Relaxed structures: RbMnH3

In RbMnH3, every Rb atom was replaced by Na, K or Cs. Each began in the structure of RbMnH3, and the atoms and the lattice relaxed within its symmetry.

RbMnH3 (Pm-3m), spin-polarized, relaxed in PBEsol (VASP):
{"group": "Pm-3m", "cell": {"a": 3.983}, "sites": [["H", "3c", 0, 0.5, 0.5], ["Mn", "1b", 0.5, 0.5, 0.5], ["Rb", "1a", 0, 0, 0]]}

KMnH3 (Pm-3m), held on the lattice of RbMnH3, spin-polarized, relaxed in PBEsol (VASP):
{"group": "Pm-3m", "cell": {"a": 3.983}, "sites": [["H", "3c", 0, 0.5, 0.5], ["K", "1a", 0, 0, 0], ["Mn", "1b", 0.5, 0.5, 0.5]]}
